Relaxed structures: GaAs0.1875Sb0.8125/AlAs on In0.375Al0.625As(110)

Each layer is strained to the substrate's lattice, and an alloy is one quasirandom cell.

Bulk GaAs0.1875Sb0.8125, strained in its (110) plane (3 As, 16 Ga and 13 Sb atoms), relaxed in r2SCAN+rVV10:
32
Lattice="8.235 0 0 0 11.646 0 0 0 8.7073" pbc="T T T"
Sb 6.195 4.343 1.118
As 2.011 4.35 1.128
Ga 4.011 5.746 1.109
Sb 2.023 10.165 1.12
Sb 6.218 10.157 1.122
Ga 4.123 11.644 1.1
Ga 0.001 0.111 1.196
Ga 0.076 5.846 1.186
As 0.026 1.474 3.246
Sb 4.107 1.452 3.246
Ga 1.981 2.942 3.172
As 0.021 7.23 3.246
Ga 6.272 2.862 3.26
Sb 4.103 7.223 3.254
Ga 1.969 8.68 3.263
Ga 6.272 8.652 3.251
Ga 0.018 0.134 5.331
Ga 0.014 5.924 5.334
Ga 4.105 0.029 5.427
Sb 2.027 4.323 5.423
Sb 6.213 4.344 5.407
Ga 4.11 5.824 5.436
Sb 2.024 10.165 5.405
Sb 6.214 10.169 5.407
Sb 0.014 1.436 7.634
Sb 4.096 1.464 7.636
Ga 6.198 2.966 7.618
Sb 0.018 7.208 7.628
Sb 4.1 7.238 7.64
Ga 2.031 8.791 7.616
Ga 6.205 8.762 7.629
Ga 2.024 3.038 7.734

A superlattice of the two layers (32 Al, 38 As, 32 Ga and 26 Sb atoms), relaxed in r2SCAN:
128
Lattice="8.235 0 0 0 11.646 0 0 0 33.2017" pbc="T T T"
Ga 4.12 0.051 1.03
Ga 4.017 5.794 1.04
Ga 0 0.179 1.123
As 2.012 4.371 1.088
Sb 6.202 4.363 1.086
Ga 0.076 5.904 1.118
Sb 2.017 10.19 1.079
Sb 6.22 10.187 1.089
As 0.025 1.516 3.203
Sb 4.106 1.487 3.201
Ga 6.269 2.913 3.249
Ga 1.982 2.993 3.154
As 0.022 7.275 3.202
Sb 4.101 7.264 3.206
Ga 1.97 8.739 3.245
Ga 6.271 8.708 3.237
Ga 0.016 0.177 5.294
Ga 0.011 5.968 5.295
Ga 4.102 0.073 5.393
Sb 2.024 4.368 5.402
Sb 6.21 4.387 5.399
Ga 4.107 5.871 5.399
Sb 2.022 10.207 5.397
Sb 6.212 10.212 5.395
Sb 0.011 1.476 7.602
Sb 4.094 1.507 7.606
Ga 6.197 3.009 7.612
Sb 0.017 7.25 7.595
Sb 4.1 7.285 7.607
Ga 2.029 8.837 7.613
Ga 6.207 8.806 7.616
Ga 2.02 3.079 7.71
Ga 4.122 0.044 9.781
As 2.013 4.396 9.807
Sb 6.194 4.385 9.825
Ga 4.012 5.793 9.784
Sb 2.023 10.206 9.831
Sb 6.214 10.198 9.819
Ga 8.233 0.151 9.872
Ga 0.076 5.887 9.861
As 0.026 1.524 11.914
Sb 4.103 1.499 11.927
Ga 1.979 2.996 11.853
As 0.023 7.272 11.92
Sb 4.101 7.259 11.938
Ga 6.271 8.687 11.949
Ga 6.27 2.912 11.98
Ga 1.97 8.725 11.986
Ga 0.01 0.189 13.991
Ga 0.008 5.993 14.018
Ga 4.109 0.057 14.09
Sb 2.018 4.372 14.106
Sb 6.222 4.382 14.148
Ga 4.115 5.864 14.121
Sb 2.014 10.204 14.145
Sb 6.221 10.208 14.1
Sb 8.232 1.436 16.307
Sb 4.121 1.451 16.313
Sb 4.122 7.291 16.318
Sb 8.233 7.274 16.311
Ga 2.045 3.013 16.369
Ga 6.19 3.021 16.392
Ga 2.045 8.851 16.398
Ga 6.192 8.864 16.372
As 2.065 4.356 18.436
As 6.173 10.178 18.45
As 6.172 4.355 18.453
Al 4.12 5.745 18.474
Al 8.234 5.725 18.466
As 2.064 10.181 18.459
Al 0 11.546 18.471
Al 4.12 11.565 18.477
As 0.001 1.435 20.402
As 4.118 1.436 20.416
Al 2.061 2.844 20.389
Al 6.176 2.843 20.396
As 0.001 7.254 20.402
As 4.118 7.255 20.417
Al 2.06 8.663 20.397
Al 6.176 8.663 20.394
As 2.059 4.341 22.363
As 6.178 4.342 22.362
Al 0.001 5.766 22.375
Al 4.118 5.763 22.381
As 2.059 10.165 22.362
As 6.178 10.165 22.362
Al 0.001 11.591 22.375
Al 4.118 11.588 22.379
As 0.001 1.433 24.349
As 4.118 1.433 24.348
Al 2.059 2.859 24.345
Al 6.178 2.857 24.335
As 0.001 7.253 24.348
As 4.118 7.254 24.349
Al 2.059 8.679 24.334
Al 6.178 8.679 24.338
As 2.058 4.341 26.325
As 6.178 4.344 26.304
Al 0 5.77 26.325
Al 4.118 5.768 26.321
As 2.058 10.168 26.301
As 6.178 10.169 26.308
Al 0.001 11.592 26.323
Al 4.118 11.59 26.318
As 4.12 1.427 28.293
As 8.233 1.425 28.307
Al 2.06 2.847 28.299
Al 6.176 2.852 28.27
As 4.12 7.261 28.29
As 8.233 7.258 28.302
Al 2.059 8.68 28.268
Al 6.176 8.689 28.283
As 6.171 4.347 30.224
As 2.063 10.171 30.23
As 2.063 4.346 30.264
Al 0.003 5.744 30.264
Al 4.114 5.761 30.254
As 6.172 10.169 30.263
Al 0.008 11.581 30.29
Al 4.109 11.596 30.276
Al 2.049 8.633 32.146
As 0.019 1.475 32.231
As 4.095 1.475 32.224
Al 6.183 2.82 32.152
As 0.017 7.231 32.228
As 4.1 7.233 32.226
Al 6.186 8.608 32.177
Al 2.047 2.911 32.269
